Relaxed structures: BiITe on SnS2

In the stack, the two sheets are strained by up to about 3% to share a cell.

The stack (Bi3I3S8Sn4Te3), relaxed in r2SCAN+rVV10:
21
Lattice="7.429 0 0 -3.7145 6.4337 0 0 0 24.22" pbc="T T F"
S 0.006 2.147 7.019
S 3.712 2.145 7.02
S -1.858 5.355 7.018
S 1.855 5.364 7.019
Sn -1.857 3.219 8.464
Sn 1.856 3.217 8.467
Sn -3.714 6.433 8.46
Sn 0 6.433 8.463
S 1.861 1.058 9.91
S 5.577 1.087 9.903
S 0.003 4.29 9.919
S 3.702 4.289 9.914
Te 5.257 0.155 13.409
Te 1.544 2.327 13.401
Te -2.157 4.46 13.396
Bi 0.311 0.169 15.146
Bi 4.024 2.316 15.147
Bi 0.309 4.458 15.147
I 2.784 0.176 17.254
I -0.932 2.309 17.255
I 2.793 4.459 17.253
